Relaxed point defects in LuIn3O6 (R3)

Each is one defect in a periodic cell, named by the atoms that it adds and removes. Nearby atoms may have rearranged, and its site needn't be the most stable one. Unless it was free, the lattice is the bulk crystal's, which may come from another functional.

One O vacancy (In18Lu6O35, charge +2), relaxed in r2SCAN:
59
Lattice="-2.7677 7.9896 -4.8962 -5.5354 6.3917 4.8962 5.5354 6.3917 4.8962" pbc="T T T"
O -1.621 9.541 -3.675
In -2.754 7.977 -2.812
In -0.02 9.6 -2.118
O -0.844 4.599 -1.21
O -1.089 7.965 -1.246
O -3.489 9.436 -1.245
O -0.798 11.374 -1.205
In -0.009 6.364 -0.337
In -2.731 11.208 -0.329
Lu -5.551 12.775 0.333
Lu -0.007 3.196 0.402
Lu -2.736 7.986 0.361
Lu 0.021 12.782 0.399
O -2.115 2.962 1.191
O -1.617 6.35 1.231
O 0.796 7.801 1.236
O -4.754 7.859 1.172
O 1.147 11.123 1.235
O -4.388 11.165 1.22
O -7.535 12.608 1.197
O -4.668 14.573 1.215
O 0.752 14.659 1.245
O 0.847 4.986 1.263
O -1.914 9.79 1.255
O -1.976 12.628 1.254
In -2.767 4.797 2.081
In 2.77 4.805 2.131
In -5.525 9.604 2.113
In 0.014 9.557 2.081
In -2.89 14.22 2.228
In -0.015 6.374 2.788
In -2.781 11.129 2.791
In 2.765 11.191 2.781
In 0.136 16.003 2.886
O -1.127 4.743 3.634
O -3.562 6.219 3.64
O 1.923 12.979 3.621
O -1.146 14.448 3.57
O -3.56 15.805 3.592
O -0.873 17.715 3.588
O 1.913 6.258 3.732
O -0.781 8.154 3.727
O -3.893 9.578 3.694
O 1.646 9.551 3.706
O -0.812 11.061 3.657
O -3.579 12.881 3.736
In 2.89 7.989 4.407
In -2.768 7.982 4.544
In -0.001 12.864 4.522
In -2.786 17.577 4.54
Lu -0.082 9.756 5.164
Lu -2.771 14.39 5.299
O -1.969 9.424 6.13
O 0.862 11.429 6.089
O -1.617 12.763 6.12
O -1.921 16.186 6.131
In 0.04 12.779 7.645
O -0.739 14.545 8.546
O -1.117 11.22 8.574

One Lu vacancy (In18Lu5O36, charge -3), loosely relaxed in r2SCAN:
59
Lattice="-2.7677 7.9896 -4.8962 -5.5354 6.3917 4.8962 5.5354 6.3917 4.8962" pbc="T T T"
O -1.634 9.535 -3.703
In -2.766 7.981 -2.579
O -0.971 7.963 -1.407
O -3.642 9.538 -1.4
O -0.822 4.604 -1.244
O -0.817 11.345 -1.225
O -3.862 12.71 -1.176
In -0.142 6.441 -0.298
In -2.765 11.026 -0.276
Lu -0.028 3.19 0.395
Lu -5.533 12.801 0.389
Lu 0.006 12.756 0.41
O -4.637 14.621 1.148
O -2.055 3.063 1.163
O 0.873 4.964 1.229
O 1.137 11.068 1.154
O -7.537 12.621 1.198
O -1.977 12.668 1.233
O 0.849 14.579 1.21
O -1.649 15.965 1.224
O -1.537 6.282 1.298
O -4.859 7.787 1.299
O 0.83 7.802 1.252
O -1.924 9.921 1.324
O -4.418 11.193 1.272
In 2.758 4.787 2.131
In -2.761 4.854 2.1
In -0.062 9.54 2.067
In -5.473 9.569 2.098
In -2.772 14.39 2.113
In 2.773 11.132 2.739
In -5.521 15.99 2.732
In -0.02 16.011 2.747
In -0.024 6.345 2.798
In -2.741 11.218 2.82
O 1.876 12.826 3.491
O 1.634 9.536 3.621
O -3.564 15.832 3.633
O -3.601 6.211 3.688
O 1.924 6.201 3.69
O -0.818 8.157 3.682
O 4.681 8.163 3.693
O -3.893 9.62 3.715
O -0.779 11.092 3.711
O -3.641 12.963 3.676
O -1.113 14.389 3.654
O -0.838 17.772 3.657
In -2.782 7.996 4.49
In 2.751 7.968 4.548
In -2.759 17.59 4.54
In 0.153 12.889 4.605
Lu 0.001 9.626 5.228
Lu -2.758 14.355 5.249
O -1.971 9.43 6.111
O -1.673 12.729 6.132
O -1.9 16.169 6.103
O 0.832 11.364 6.164
In -0.008 12.804 7.68
O -1.125 11.194 8.56

One Lu vacancy (In18Lu5O36, charge -2, atomic moments summing to 0.8 μB), loosely relaxed in r2SCAN:
59
Lattice="-2.7677 7.9896 -4.8962 -5.5354 6.3917 4.8962 5.5354 6.3917 4.8962" pbc="T T T"
O -1.633 9.535 -3.7
In -2.763 7.986 -2.589
O -0.98 7.974 -1.393
O -3.646 9.531 -1.391
O -0.818 4.613 -1.235
O -0.824 11.351 -1.226
O -3.87 12.732 -1.191
In -0.116 6.451 -0.324
In -2.78 11.046 -0.31
Lu -0.027 3.187 0.398
Lu -5.539 12.803 0.391
Lu 0.016 12.761 0.409
O -2.048 3.06 1.173
O 0.857 4.986 1.231
O 1.136 11.073 1.167
O -7.539 12.622 1.203
O -1.978 12.626 1.232
O -4.635 14.618 1.152
O 0.856 14.581 1.21
O -1.648 15.95 1.221
O -1.531 6.255 1.282
O -4.876 7.8 1.278
O 0.821 7.797 1.254
O -1.912 9.912 1.305
O -4.406 11.19 1.266
In -2.778 4.828 2.11
In 2.758 4.792 2.132
In -0.031 9.541 2.087
In -5.488 9.592 2.108
In -2.771 14.378 2.112
In 2.777 11.14 2.749
In -5.519 15.994 2.736
In -0.01 6.36 2.816
In -2.758 11.217 2.832
In -0.024 15.998 2.751
O 1.876 12.835 3.505
O 1.641 9.542 3.636
O -3.563 15.83 3.636
O -3.596 6.217 3.674
O 1.934 6.202 3.691
O -0.826 8.16 3.673
O 4.691 8.165 3.682
O -3.894 9.615 3.705
O -0.793 11.069 3.695
O -3.632 12.966 3.678
O -1.117 14.376 3.651
O -0.837 17.766 3.661
In -2.784 7.996 4.505
In -2.758 17.589 4.544
In 2.76 7.97 4.551
In 0.129 12.861 4.579
Lu -0.001 9.613 5.24
Lu -2.761 14.371 5.25
O -1.979 9.439 6.111
O -1.654 12.739 6.129
O -1.9 16.174 6.11
O 0.827 11.374 6.156
In -0.007 12.795 7.692
O -1.127 11.189 8.557

One In vacancy (In17Lu6O36, charge -3), loosely relaxed in r2SCAN:
59
Lattice="-2.7677 7.9896 -4.8962 -5.5354 6.3917 4.8962 5.5354 6.3917 4.8962" pbc="T T T"
O -1.744 9.528 -3.515
In -2.79 7.97 -2.72
O -0.849 4.65 -1.241
O -1.112 7.999 -1.18
O -3.636 9.38 -1.152
O -0.835 11.352 -1.195
In 0.015 6.376 -0.373
In -2.792 11.183 -0.367
Lu 0.192 3.109 0.292
Lu -5.547 13.006 0.27
Lu -2.754 7.985 0.445
Lu -0.007 12.767 0.375
O -4.424 11.248 1.15
O -1.908 3 1.21
O 0.847 4.991 1.233
O -1.63 6.306 1.175
O -4.782 7.83 1.184
O 0.812 7.807 1.182
O -1.903 9.815 1.192
O 1.149 11.154 1.237
O -7.508 12.627 1.225
O -1.967 12.614 1.244
O -1.631 15.958 1.232
O 0.816 14.558 1.264
O -4.619 14.514 1.379
In -2.81 4.735 2.036
In 0.019 9.567 2.101
In -5.514 9.654 2.069
In 2.76 4.842 2.16
In -2.737 14.372 2.153
In -5.542 15.985 2.635
In -0.043 6.393 2.764
In -2.785 11.163 2.759
In 2.781 11.193 2.777
In 0.014 15.976 2.774
O -3.616 6.081 3.51
O -3.973 9.687 3.547
O -1.106 4.768 3.621
O -0.7 8.171 3.552
O 4.685 8.16 3.637
O -0.831 11.032 3.628
O -0.824 17.693 3.649
O 1.934 6.239 3.687
O 1.691 9.608 3.652
O -3.542 12.934 3.722
O 1.94 12.944 3.688
O -1.098 14.361 3.671
O -3.59 15.833 3.696
O -3.879 19.231 3.73
In -2.749 17.605 4.524
In 2.773 8.021 4.563
In -0.004 12.74 4.567
Lu -0.197 9.453 5.189
Lu -2.755 14.4 5.267
O 0.781 11.304 6.045
O -1.912 16.199 6.112
O -1.63 12.786 6.157
O -1.965 9.53 6.279
In 0.04 12.803 7.673

One In vacancy (In17Lu6O36, charge -2, atomic moments summing to 0.9 μB), loosely relaxed in r2SCAN:
59
Lattice="-2.7677 7.9896 -4.8962 -5.5354 6.3917 4.8962 5.5354 6.3917 4.8962" pbc="T T T"
O -1.743 9.532 -3.517
In -2.79 7.968 -2.728
O -0.833 4.636 -1.246
O -1.113 7.993 -1.186
O -3.64 9.386 -1.156
O -0.829 11.349 -1.197
In 0.015 6.379 -0.372
In -2.785 11.18 -0.37
Lu 0.164 3.107 0.318
Lu -5.527 12.976 0.303
Lu -2.75 7.986 0.421
Lu -0.008 12.772 0.373
O -1.913 2.996 1.206
O 0.844 4.988 1.226
O -1.63 6.313 1.187
O -4.771 7.822 1.196
O 0.802 7.807 1.195
O -1.912 9.808 1.209
O -4.419 11.23 1.166
O 1.149 11.157 1.239
O -7.505 12.624 1.217
O -1.971 12.617 1.237
O -1.628 15.965 1.234
O 0.816 14.563 1.26
O -4.625 14.506 1.38
In -2.789 4.734 2.022
In -5.528 9.636 2.055
In 0.019 9.575 2.092
In -2.736 14.379 2.149
In 2.755 4.836 2.152
In -5.544 15.978 2.64
In -0.031 6.379 2.76
In -2.771 11.182 2.757
In 2.782 11.19 2.77
In 0.011 15.984 2.774
O -3.616 6.1 3.529
O -1.116 4.769 3.624
O -0.692 8.164 3.572
O 4.687 8.164 3.635
O -3.978 9.693 3.559
O -0.825 11.026 3.633
O -0.828 17.735 3.644
O 1.933 6.235 3.681
O 1.681 9.601 3.654
O -3.545 12.933 3.718
O 1.944 12.938 3.685
O -1.098 14.374 3.674
O -3.594 15.831 3.692
O -3.879 19.231 3.72
In -2.76 17.601 4.522
In 2.77 8.011 4.559
In -0.003 12.75 4.557
Lu -0.174 9.476 5.207
Lu -2.765 14.397 5.264
O 0.795 11.322 6.067
O -1.634 12.778 6.141
O -1.918 16.2 6.106
O -1.957 9.523 6.273
In 0.007 12.805 7.658

One interstitial O atom (In18Lu6O37, charge -2), loosely relaxed in r2SCAN:
61
Lattice="-2.7677 7.9896 -4.8962 -5.5354 6.3917 4.8962 5.5354 6.3917 4.8962" pbc="T T T"
In -2.71 8.126 -2.802
O -2.051 10.225 -2.571
In -0.017 9.642 -2.031
O -0.807 4.62 -1.193
O -1.104 7.975 -1.194
O -3.806 12.699 -1.241
O -3.828 9.283 -0.96
O -0.532 11.444 -0.999
In -2.651 11.064 -0.575
In 0.029 6.358 -0.333
Lu -5.512 12.787 0.319
Lu 0.062 3.053 0.417
Lu -2.78 7.957 0.42
Lu 0.013 12.842 0.524
O -1.996 2.99 1.222
O 0.915 4.994 1.231
O -1.569 6.317 1.193
O -1.879 9.798 1.188
O -4.401 11.175 1.227
O -2.012 12.651 1.233
O 0.809 7.829 1.266
O 1.165 11.182 1.317
O -7.47 12.621 1.294
O -4.762 14.62 1.273
O 0.84 14.658 1.298
O -1.682 15.961 1.266
O -4.731 7.785 1.37
In -2.739 4.739 2.029
In -5.54 9.628 2.107
In 0.018 9.599 2.135
In -2.812 14.389 2.145
In 2.811 4.814 2.214
In -2.771 11.208 2.714
In 0.006 6.345 2.776
In 2.8 11.217 2.824
In -0.04 15.967 2.833
O -3.295 6.146 3.459
O 4.501 8.292 3.508
O -3.846 9.607 3.642
O 1.922 6.236 3.738
O -0.806 8.144 3.664
O 1.617 9.633 3.711
O -0.85 11.03 3.678
O 1.93 12.945 3.716
O -3.589 12.967 3.679
O -1.135 14.333 3.698
O -3.587 15.827 3.7
O -0.859 17.745 3.666
O -3.819 19.268 3.757
In -2.763 7.949 4.491
In 2.726 8.017 4.569
In -2.785 17.612 4.597
In 0.006 12.776 4.665
O -4.749 7.346 5.096
Lu -0.048 9.606 5.29
Lu -2.739 14.366 5.317
O -2.052 9.397 6.128
O -1.929 16.214 6.097
O 0.815 11.357 6.173
O -1.62 12.748 6.182
In 0.121 12.904 7.957

One interstitial O atom (In18Lu6O37, charge -1, atomic moments summing to 0.9 μB), loosely relaxed in r2SCAN:
61
Lattice="-2.7677 7.9896 -4.8962 -5.5354 6.3917 4.8962 5.5354 6.3917 4.8962" pbc="T T T"
In -2.749 8.059 -2.728
O -1.95 10.186 -2.72
In 0.022 9.62 -2.022
O -0.805 4.628 -1.212
O -1.105 7.985 -1.184
O -3.84 12.737 -1.229
O -3.75 9.332 -1.023
O -0.66 11.422 -1.039
In -2.714 11.12 -0.442
In 0.017 6.372 -0.33
Lu 0.034 3.114 0.369
Lu -2.771 7.967 0.436
Lu -5.538 12.805 0.355
Lu 0.015 12.83 0.484
O -1.993 3.009 1.223
O 0.887 4.999 1.225
O -1.589 6.329 1.227
O -1.896 9.794 1.23
O -4.393 11.181 1.226
O -2.002 12.639 1.242
O -4.751 7.805 1.301
O 0.804 7.827 1.257
O 1.156 11.175 1.295
O -7.492 12.615 1.293
O -4.738 14.621 1.272
O 0.841 14.638 1.298
O -1.66 15.955 1.262
In -2.746 4.759 2.075
In -5.533 9.622 2.099
In 0.019 9.596 2.134
In -2.792 14.387 2.142
In 2.779 4.789 2.185
In 0.017 6.36 2.782
In -2.768 11.207 2.754
In 2.791 11.199 2.819
In -0.029 15.979 2.823
O -3.438 6.183 3.524
O 4.576 8.232 3.541
O -3.852 9.593 3.644
O 1.94 6.233 3.717
O -0.794 8.146 3.672
O 1.634 9.615 3.703
O -0.836 11.023 3.682
O 1.946 12.946 3.715
O -3.591 12.968 3.681
O -1.127 14.349 3.692
O -3.569 15.825 3.705
O -0.844 17.752 3.678
O -3.848 19.226 3.733
In -2.731 7.975 4.501
In 2.748 8.008 4.571
In 0.008 12.778 4.61
In -2.771 17.603 4.6
O -4.674 7.414 5.296
Lu -0.023 9.601 5.294
Lu -2.741 14.366 5.312
O -2.025 9.396 6.138
O -1.925 16.202 6.115
O 0.829 11.375 6.158
O -1.62 12.727 6.166
In 0.044 12.838 7.79

One interstitial Lu atom (In18Lu7O36, charge +3), loosely relaxed in r2SCAN:
61
Lattice="-2.7677 7.9896 -4.8962 -5.5354 6.3917 4.8962 5.5354 6.3917 4.8962" pbc="T T T"
O -2.003 6.174 -3.591
O -1.665 9.51 -3.648
In -2.746 7.967 -2.673
In -0.041 9.596 -2.122
O -0.85 4.554 -1.189
O -0.824 11.38 -1.215
O -1.088 7.999 -1.142
O -3.552 9.376 -1.114
O -3.887 12.811 -1.119
In -0.069 6.34 -0.327
In -2.76 11.183 -0.342
Lu 0.088 3.239 0.446
Lu 0.043 12.715 0.437
Lu -2.761 7.984 0.482
Lu -5.537 12.795 0.481
O -4.389 11.113 1.218
O -1.97 12.608 1.199
O -4.708 14.653 1.208
O 0.876 5.063 1.272
O -1.589 6.349 1.293
O -4.793 7.804 1.296
O 0.96 7.861 1.319
O -1.906 9.806 1.269
O 1.173 11.1 1.3
O -1.807 3.049 1.527
O 0.814 14.459 1.48
O -1.66 16.102 1.466
In -2.769 14.395 1.86
In -5.496 9.614 2.143
In -2.761 4.801 2.218
In 2.776 4.761 2.159
In -0.041 9.602 2.161
In 2.785 7.996 2.515
In -0.036 6.356 2.846
In -2.763 11.176 2.77
In 2.755 11.23 2.857
In 0.016 15.982 3.152
O -3.765 12.926 3.466
O -3.594 15.914 3.55
O -1.106 14.263 3.574
O -3.574 6.213 3.719
O 1.988 6.379 3.739
O 4.589 8.118 3.719
O -0.785 8.168 3.7
O 1.761 9.484 3.728
O -3.891 9.578 3.683
O -0.823 11.043 3.715
O -3.901 19.205 3.701
O 1.982 12.939 3.791
O -0.84 17.763 3.802
In -2.766 7.99 4.543
In 0.033 12.779 4.608
In -2.792 17.597 4.594
Lu -2.87 14.344 4.737
Lu 2.833 8.012 5.17
Lu -0.068 9.618 5.326
O -2.045 9.443 6.107
O 0.84 11.388 6.181
O -1.769 12.88 6.187
O -1.967 15.978 6.166
In 0.063 12.757 7.747

One interstitial In atom (In19Lu6O36, charge +3), loosely relaxed in r2SCAN:
61
Lattice="-2.7677 7.9896 -4.8962 -5.5354 6.3917 4.8962 5.5354 6.3917 4.8962" pbc="T T T"
O -1.581 9.592 -3.626
In -2.731 7.982 -2.77
In 0.006 9.561 -2.055
O -0.774 4.605 -1.167
O -1.123 7.981 -1.206
O -3.572 9.388 -1.236
O -0.724 11.284 -1.019
In -2.762 11.179 -0.561
In -0.058 6.416 -0.315
Lu -0.075 3.162 0.441
Lu -2.778 7.98 0.395
Lu -5.531 12.777 0.392
Lu 0.014 12.792 0.698
O -1.813 9.764 1.132
O -4.448 11.025 1.073
O -2.087 12.689 1.13
O -2.016 3.041 1.286
O 1.011 4.91 1.301
O -1.602 6.345 1.261
O -4.775 7.815 1.304
O 0.803 7.753 1.279
O -7.475 12.592 1.317
O -4.677 14.61 1.289
O 0.863 14.637 1.327
O -1.614 15.947 1.336
O 1.158 11.122 1.365
In -2.794 4.807 2.135
In 0.03 9.534 2.162
In -5.567 9.581 2.165
In -2.765 14.408 2.174
In -2.789 11.15 2.331
In 2.788 4.824 2.675
In -0.021 6.425 2.844
In 2.791 11.179 2.877
In -0.011 15.993 2.879
O -1.12 4.797 3.632
O -3.569 6.218 3.704
O -0.839 8.201 3.73
O 4.725 8.158 3.719
O 1.636 9.583 3.744
O -3.762 9.674 3.72
O -0.974 11.09 3.711
O -3.584 12.785 3.718
O 1.949 12.947 3.708
O -1.132 14.334 3.722
O -3.593 15.802 3.732
O -0.863 17.768 3.696
O 1.849 6.241 3.889
O -3.841 19.282 3.939
In -2.76 7.934 4.596
In 2.777 7.987 4.636
In 0.057 12.81 4.604
In -2.76 17.587 4.648
In -2.762 11.181 4.947
Lu 0.076 9.545 5.349
Lu -2.762 14.449 5.33
O -1.983 9.593 6.193
O 0.793 11.419 6.173
O -1.759 12.658 6.195
O -1.938 16.184 6.212
In 0.03 12.787 7.754

One interstitial In atom (In19Lu6O36, charge +1), loosely relaxed in r2SCAN:
61
Lattice="-2.7677 7.9896 -4.8962 -5.5354 6.3917 4.8962 5.5354 6.3917 4.8962" pbc="T T T"
O -1.985 6.4 -3.631
O -1.749 9.523 -3.628
In -2.745 8.053 -2.269
In 0.015 9.634 -2.085
O -0.829 4.658 -1.21
O -0.835 11.39 -1.221
O -3.89 12.812 -1.194
O -1.08 8.155 -0.976
O -3.702 9.457 -1.041
In -0.009 6.442 -0.306
In -2.772 11.204 -0.311
In -0.014 0.031 -0.012
Lu -0.004 3.301 0.377
Lu -5.473 12.77 0.389
Lu -0.089 12.786 0.389
Lu -2.778 8.021 0.644
O -4.876 7.93 1.059
O -1.962 2.995 1.239
O 1.155 11.23 1.233
O -2.019 12.653 1.243
O -4.76 14.627 1.236
O 0.821 5.028 1.263
O -1.607 6.37 1.312
O 0.833 7.83 1.274
O -1.934 9.862 1.289
O -4.396 11.197 1.285
O 0.957 14.536 1.276
In -2.746 4.781 2.105
In 2.732 4.814 2.112
In -5.554 9.648 2.113
In 0.019 9.612 2.074
In -2.809 14.425 2.084
In 0.015 6.418 2.825
In -2.794 11.232 2.837
In 2.764 11.193 2.798
In -0.031 16.033 2.799
O -3.688 6.308 3.629
O 4.692 8.087 3.641
O 1.623 9.623 3.641
O -0.825 11.01 3.609
O -3.645 13.008 3.643
O -1.149 14.417 3.583
O 1.973 6.236 3.684
O -0.812 8.188 3.658
O -3.909 9.583 3.676
O -3.592 15.817 3.656
O -0.84 17.815 3.675
O 2.053 12.915 3.843
In 0.001 12.809 4.279
In -2.717 8.043 4.543
In 2.697 8.058 4.527
In -2.778 17.549 4.531
Lu -0.024 9.622 5.238
Lu -2.765 14.406 5.236
O -1.696 12.647 5.895
O 0.943 11.4 5.96
O 1.136 7.991 6.109
O -2.007 9.436 6.143
O -1.94 16.237 6.128
In -0.039 12.783 7.169
O -1.05 11.26 8.539

One interstitial In atom (In19Lu6O36, charge +2, atomic moments summing to 0.8 μB), loosely relaxed in r2SCAN:
61
Lattice="-2.7677 7.9896 -4.8962 -5.5354 6.3917 4.8962 5.5354 6.3917 4.8962" pbc="T T T"
O -1.59 9.598 -3.62
In -2.735 7.982 -2.773
In 0.007 9.561 -2.05
O -0.777 4.604 -1.164
O -1.128 7.985 -1.207
O -3.574 9.384 -1.237
O -0.711 11.282 -1.007
In -2.758 11.179 -0.559
In -0.059 6.423 -0.319
Lu -0.08 3.162 0.442
Lu -2.777 7.987 0.392
Lu -5.525 12.778 0.389
Lu 0.01 12.788 0.697
O -1.811 9.767 1.122
O -4.453 11.019 1.058
O -2.091 12.69 1.117
O -2.012 3.036 1.29
O 0.993 4.916 1.312
O -1.611 6.351 1.262
O -4.767 7.809 1.303
O 0.81 7.753 1.283
O -7.465 12.591 1.322
O -4.686 14.609 1.287
O 0.854 14.63 1.334
O -1.614 15.952 1.338
O 1.165 11.128 1.365
In -2.796 4.804 2.136
In 0.033 9.54 2.157
In -5.563 9.577 2.162
In -2.768 14.407 2.168
In -2.793 11.151 2.317
In 2.793 4.824 2.682
In -0.023 6.419 2.849
In 2.793 11.18 2.876
In -0.01 15.993 2.885
O -1.128 4.794 3.632
O -3.575 6.208 3.704
O -0.835 8.202 3.727
O 4.72 8.159 3.723
O 1.647 9.584 3.75
O -3.781 9.66 3.708
O -0.948 11.081 3.695
O -3.586 12.811 3.705
O 1.959 12.949 3.708
O -1.132 14.339 3.727
O -3.589 15.805 3.735
O -0.867 17.769 3.694
O 1.845 6.234 3.899
O -3.839 19.297 3.957
In -2.763 7.929 4.588
In 2.776 7.98 4.637
In 0.063 12.809 4.599
In -2.763 17.591 4.647
In -2.761 11.184 4.945
Lu 0.08 9.537 5.344
Lu -2.761 14.458 5.33
O -1.981 9.58 6.2
O 0.788 11.407 6.176
O -1.749 12.67 6.205
O -1.937 16.182 6.213
In 0.028 12.791 7.757

O in place of one Lu atom (In18Lu5O37, charge +1, atomic moments summing to 1.7 μB), loosely relaxed in r2SCAN:
60
Lattice="-2.7677 7.9896 -4.8962 -5.5354 6.3917 4.8962 5.5354 6.3917 4.8962" pbc="T T T"
O -2.061 6.221 -3.683
O -1.624 9.533 -3.707
In -2.78 8.013 -2.569
O -1.004 7.996 -1.374
O -3.648 9.593 -1.396
O -0.854 4.651 -1.192
O -0.871 11.36 -1.213
In -0.062 6.478 -0.392
In -2.851 11.199 -0.414
Lu -0.041 3.184 0.438
Lu -5.605 12.849 0.409
Lu 0.021 12.756 0.419
O -2.879 8.335 0.794
O -2.077 3.061 1.146
O -1.52 6.141 1.221
O 0.768 7.779 1.249
O -4.121 8.166 1.228
O -2.234 9.486 1.244
O 1.086 11.027 1.178
O -4.634 14.628 1.155
O 0.869 14.603 1.182
O -1.655 15.899 1.218
O 0.777 5.017 1.258
O -4.413 11.221 1.258
O -1.985 12.489 1.255
In -2.849 4.755 2.144
In 2.737 4.809 2.123
In 0.019 9.511 2.142
In -2.774 14.346 2.114
In -5.551 9.724 2.202
In -0.036 15.969 2.75
In 2.737 11.181 2.784
In -5.519 16.014 2.756
In 0.017 6.385 2.866
In -2.84 11.241 2.859
O 1.815 12.875 3.541
O -3.625 6.256 3.611
O -0.866 8.158 3.645
O -0.871 10.941 3.59
O -3.558 15.799 3.649
O -1.183 4.836 3.679
O 1.969 6.21 3.668
O 1.636 9.546 3.664
O -3.916 9.648 3.714
O -3.605 12.986 3.706
O -1.095 14.348 3.703
O -0.857 17.758 3.663
O -3.94 19.096 3.664
In -2.809 8.016 4.54
In 2.792 7.977 4.538
In 0.012 12.708 4.474
In -2.77 17.546 4.564
Lu -0.004 9.556 5.277
Lu -2.772 14.394 5.281
O -2.002 9.476 6.11
O 0.789 11.442 6.118
O -1.539 12.801 6.139
O -1.888 16.17 6.148
In -0.065 12.689 7.788
O -0.776 14.557 8.476

O in place of one Lu atom (In18Lu5O37, charge -1), loosely relaxed in r2SCAN:
60
Lattice="-2.7677 7.9896 -4.8962 -5.5354 6.3917 4.8962 5.5354 6.3917 4.8962" pbc="T T T"
In -2.77 7.999 -2.589
O -0.98 7.96 -1.446
O -3.64 9.569 -1.439
O -0.8 4.651 -1.241
O -0.847 11.331 -1.208
In -2.814 11.112 -0.395
In -0.106 6.48 -0.335
Lu -0.024 3.184 0.392
Lu -5.561 12.799 0.39
Lu 0.039 12.769 0.408
O 1.094 11.039 1.142
O -4.611 14.599 1.127
O 1.16 1.555 1.171
O -2.049 3.13 1.16
O 0.794 5.007 1.244
O 0.822 7.818 1.241
O -1.998 9.368 1.201
O -4.344 11.152 1.226
O -1.964 12.465 1.241
O -7.559 12.606 1.173
O 0.841 14.618 1.191
O -1.648 15.937 1.206
O -1.593 6.481 1.276
O -4.877 7.822 1.261
O -2.612 8.122 1.263
In 2.731 4.799 2.125
In -2.788 4.873 2.107
In -5.503 9.6 2.102
In -2.755 14.345 2.082
In 0.051 9.542 2.17
In 2.799 11.158 2.735
In -5.509 15.996 2.718
In -0.037 16.014 2.731
In 0.011 6.388 2.822
In -2.796 11.236 2.877
O 1.834 12.84 3.429
O -0.826 11.002 3.625
O -1.115 14.356 3.614
O -3.552 15.824 3.608
O -0.837 17.772 3.648
O -1.138 4.802 3.659
O -3.611 6.213 3.661
O 1.933 6.2 3.696
O -0.8 8.17 3.686
O 4.693 8.185 3.67
O -3.881 9.62 3.677
O 1.661 9.574 3.664
O -3.634 12.988 3.659
In -2.78 7.987 4.487
In 2.77 7.984 4.548
In -2.769 17.581 4.521
In 0.139 12.873 4.567
Lu -2.747 14.377 5.23
Lu -0.007 9.616 5.274
O -1.992 9.453 6.109
O 0.835 11.411 6.114
O -1.667 12.728 6.107
O -1.907 16.182 6.11
In -0.032 12.805 7.675
O -1.141 11.184 8.544

O in place of one Lu atom (In18Lu5O37, charge -3), loosely relaxed in r2SCAN:
60
Lattice="-2.7677 7.9896 -4.8962 -5.5354 6.3917 4.8962 5.5354 6.3917 4.8962" pbc="T T T"
O -1.568 9.485 -3.74
In -2.739 7.973 -2.595
O -3.539 9.723 -1.671
O -0.947 7.934 -1.425
O -0.838 4.6 -1.182
O -0.806 11.322 -1.223
O -3.874 12.726 -1.18
In -0.101 6.431 -0.283
In -2.784 11.025 -0.26
Lu 0.012 12.743 0.399
Lu -5.538 12.843 0.358
Lu -0.038 3.137 0.499
O -2.121 3.082 1.103
O -4.607 14.627 1.13
O 0.871 7.797 1.246
O -3.927 8.51 1.21
O 1.153 11.069 1.173
O -7.527 12.61 1.194
O -1.947 12.675 1.243
O 0.87 14.573 1.185
O -1.637 15.935 1.208
O 0.853 4.932 1.272
O -1.498 6.285 1.298
O -1.885 9.978 1.312
O -4.411 11.316 1.315
In 2.743 4.739 2.127
In -2.753 4.869 2.072
In -0.04 9.516 2.052
In -2.764 14.375 2.121
In -5.444 9.68 2.199
In 2.786 11.128 2.75
In -5.493 15.976 2.727
In -0.012 16.009 2.714
In -0.007 6.334 2.812
In -2.739 11.231 2.824
O 1.886 12.845 3.483
O -3.612 6.244 3.625
O 1.641 9.531 3.614
O -1.085 14.379 3.621
O -0.829 17.763 3.645
O 1.947 6.193 3.682
O 4.738 8.149 3.693
O -0.812 8.157 3.666
O -0.789 11.02 3.697
O -3.598 12.972 3.705
O -3.542 15.812 3.656
O -3.89 19.128 3.668
O -3.887 9.702 3.824
In -2.779 8.025 4.465
In 2.773 7.96 4.518
In 0.101 12.761 4.474
In -2.736 17.562 4.564
Lu 0.026 9.587 5.242
Lu -2.687 14.352 5.27
O -1.932 9.411 6.127
O 0.84 11.381 6.131
O -1.694 12.662 6.133
O 0.294 14.1 6.07
O -1.854 16.18 6.135
In -0.047 12.729 7.705

O in place of one Lu atom (In18Lu5O37, charge -5), loosely relaxed in r2SCAN:
60
Lattice="-2.7677 7.9896 -4.8962 -5.5354 6.3917 4.8962 5.5354 6.3917 4.8962" pbc="T T T"
In -2.813 8.043 -2.471
O -3.182 10.257 -2.363
O -0.99 7.975 -1.365
O -0.812 4.577 -1.194
O -0.762 11.291 -1.186
O -3.887 12.698 -1.112
O -4.2 8.853 -0.662
In -2.897 10.758 -0.373
In -0.145 6.401 -0.272
Lu -0.035 12.668 0.447
Lu -5.517 12.807 0.444
Lu -0.035 3.072 0.574
O 1.161 11.013 1.169
O -7.523 12.576 1.237
O -4.557 14.586 1.186
O 0.884 4.935 1.271
O -1.525 6.268 1.331
O 0.811 7.761 1.261
O -1.921 9.903 1.277
O -4.407 11.167 1.297
O -1.974 12.652 1.282
O 0.82 14.522 1.255
O -1.652 15.983 1.258
O -4.741 7.753 1.672
In -2.78 4.849 2.131
In -0.072 9.503 2.072
In 2.777 4.75 2.166
In -5.443 9.581 2.218
In -2.715 14.388 2.153
In -5.494 15.97 2.689
In -0.015 6.269 2.84
In 2.806 11.048 2.752
In -2.701 11.228 2.815
In 0.087 16.03 2.765
O 1.961 12.73 3.504
O 1.618 9.466 3.571
O -3.561 6.139 3.714
O 1.921 6.149 3.739
O -0.788 8.112 3.687
O -0.767 11.029 3.668
O -3.67 12.931 3.707
O -1.17 14.334 3.699
O -3.568 15.802 3.678
O -0.826 17.746 3.68
O -3.883 19.123 3.728
O 4.663 8.126 3.828
O -3.847 9.655 3.783
In -2.735 7.979 4.434
In 2.708 7.932 4.581
In -2.726 17.534 4.587
In 0.422 13.27 4.725
Lu 0.045 9.721 5.206
Lu -2.753 14.286 5.268
O -4.205 7.77 5.932
O 3.287 9.552 5.905
O -1.89 9.443 6.134
O -1.854 16.09 6.142
O 0.83 11.461 6.153
O -1.674 12.758 6.263
In -0.039 12.748 7.83
